Relaxed point defects in CdBiSb (P1)

Each is one defect in a periodic cell, named by the atoms that it adds and removes. Nearby atoms may have rearranged, and its site needn't be the most stable one. Unless it was free, the lattice is the bulk crystal's, which may come from another functional.

One Cd vacancy (Bi16Cd15Sb16), relaxed in r2SCAN+rVV10:
47
Lattice="8.4553 6.5078 -0.0612 -2.0574 -14.5355 6.3476 -1.8909 -40.2882 6.3381" pbc="T T T"
Sb 6.317 -6.586 2.017
Sb 6.326 -3.009 2.02
Sb 6.305 -0.143 1.96
Sb 2.127 -6.647 2.106
Sb 2.12 -3.085 2.143
Sb 2.113 -9.511 2.168
Bi 4.289 -22.606 4.223
Bi 4.459 -19.225 4.24
Bi 0.183 -19.3 4.317
Bi 4.502 -16.173 4.26
Bi 4.317 -12.796 4.292
Bi 0.231 -25.742 4.397
Bi 0.176 -22.677 4.405
Bi 0.054 -12.853 4.353
Bi 0.059 -9.787 4.421
Bi 4.392 -9.75 4.402
Bi 4.366 -6.339 4.379
Bi 0.148 -16.238 4.475
Cd 6.46 -27.292 6.225
Cd 2.303 -37.078 6.327
Cd 2.299 -33.8 6.274
Cd 2.216 -27.463 6.29
Cd 6.46 -24.083 6.314
Cd 2.187 -20.97 6.274
Cd -2.001 -20.763 6.349
Cd 6.402 -20.797 6.261
Cd 2.191 -17.829 6.347
Cd 2.124 -14.45 6.287
Cd 2.271 -30.677 6.371
Cd 2.242 -24.335 6.406
Cd -1.992 -24.133 6.4
Cd -2.015 -17.588 6.392
Cd -1.892 -38.915 6.764
Sb 0.088 -36.957 8.346
Sb 0.091 -34.087 8.332
Sb 4.403 -33.984 8.323
Sb 4.319 -27.556 8.33
Sb 0.152 -40.511 8.407
Sb 4.421 -36.851 8.352
Sb 4.44 -30.427 8.357
Sb 0.052 -27.631 8.421
Sb 4.317 -23.985 8.399
Sb 0.107 -30.498 8.457
Bi 2.378 -40.182 10.594
Bi -1.823 -46.71 10.685
Bi -1.898 -43.649 10.736
Bi 2.449 -43.573 10.738

One Bi vacancy (Bi15Cd16Sb16), relaxed in r2SCAN+rVV10:
47
Lattice="8.4553 6.5078 -0.0612 -2.0574 -14.5355 6.3476 -1.8909 -40.2882 6.3381" pbc="T T T"
Sb 2.105 -9.561 2.109
Sb 2.057 -6.699 2.064
Sb 6.36 -6.641 2.087
Sb 6.336 -3.032 2.092
Sb 6.266 -0.168 2.094
Sb 2.059 -3.068 2.16
Bi 0.084 -19.516 4.34
Bi 4.366 -19.264 4.341
Bi 4.305 -6.369 4.316
Bi 0.19 -25.473 4.422
Bi 4.378 -22.629 4.419
Bi 0.082 -16.426 4.416
Bi 4.545 -16.195 4.425
Bi 0.072 -12.917 4.389
Bi 4.252 -12.833 4.36
Bi 0.124 -9.819 4.439
Bi 4.307 -9.777 4.457
Cd 2.226 -33.694 6.326
Cd 6.478 -33.594 6.323
Cd 6.471 -27.166 6.341
Cd 2.123 -23.925 6.279
Cd 2.174 -20.859 6.331
Cd 6.473 -20.699 6.269
Cd 2.111 -14.518 6.343
Cd 6.359 -14.3 6.314
Cd -1.916 -36.94 6.426
Cd 2.223 -30.532 6.397
Cd 2.116 -27.072 6.351
Cd -1.958 -24.085 6.382
Cd 6.425 -24.033 6.383
Cd 2.178 -17.751 6.385
Cd 6.386 -11.166 6.372
Cd 2.254 -37.079 6.492
Sb 4.295 -30.412 8.337
Sb 4.448 -36.857 8.433
Sb 4.321 -34.004 8.371
Sb 4.238 -27.562 8.352
Sb 4.211 -24.033 8.438
Sb 0.103 -40.488 8.456
Sb 0.144 -37.02 8.466
Sb 0.1 -34.171 8.459
Sb 0.037 -30.623 8.45
Sb 0.023 -27.762 8.474
Bi -1.827 -46.649 10.749
Bi 2.443 -43.608 10.699
Bi 2.355 -40.216 10.687
Bi -1.807 -43.447 10.854

One Sb vacancy (Bi16Cd16Sb15), relaxed in r2SCAN+rVV10:
47
Lattice="8.4553 6.5078 -0.0612 -2.0574 -14.5355 6.3476 -1.8909 -40.2882 6.3381" pbc="T T T"
Sb 2.126 -9.564 2.12
Sb 2.075 -6.697 2.056
Sb 6.351 -6.63 2.106
Sb 6.324 -3.042 2.078
Sb 6.298 -0.175 2.103
Sb 2.036 -3.098 2.163
Bi 0.236 -25.489 4.428
Bi 4.404 -22.655 4.444
Bi 0.107 -19.426 4.388
Bi 4.392 -19.28 4.352
Bi 4.565 -16.205 4.407
Bi 0.114 -12.863 4.391
Bi 4.304 -12.861 4.37
Bi 4.319 -6.399 4.352
Bi 0.065 -16.332 4.455
Bi 0.151 -9.756 4.477
Bi 4.342 -9.791 4.471
Cd 6.512 -33.701 6.316
Cd 6.482 -27.292 6.314
Cd 2.153 -27.077 6.342
Cd 2.144 -23.915 6.302
Cd 2.197 -20.794 6.345
Cd 6.45 -20.747 6.294
Cd 6.385 -14.404 6.298
Cd -1.867 -37.056 6.35
Cd 2.216 -33.643 6.358
Cd 2.215 -30.445 6.418
Cd -1.951 -24.137 6.394
Cd 6.437 -24.131 6.389
Cd 2.188 -17.596 6.381
Cd 2.14 -14.338 6.378
Cd 6.366 -11.295 6.383
Cd 1.904 -36.971 6.78
Sb 4.347 -30.414 8.328
Sb 0.13 -40.517 8.447
Sb 4.347 -36.846 8.359
Sb 4.32 -33.985 8.371
Sb 4.247 -27.562 8.377
Sb 0.063 -34.125 8.474
Sb 0.03 -30.608 8.475
Sb 0.044 -27.733 8.453
Sb 4.204 -24.026 8.474
Bi -0.333 -37.023 8.939
Bi -1.802 -46.634 10.719
Bi 2.44 -43.637 10.685
Bi 2.393 -40.257 10.712
Bi -1.817 -43.441 10.858
